Relaxed crystal structures

MgHfN2 (R-3m), relaxed in PBEsol:
{"group": "R-3m", "cell": {"a": 3.172, "c": 15.3}, "sites": [["Mg", "3a", 0, 0, 0], ["Hf", "3b", 0, 0, 0.5], ["N", "6c", 0, 0, 0.2456]]}
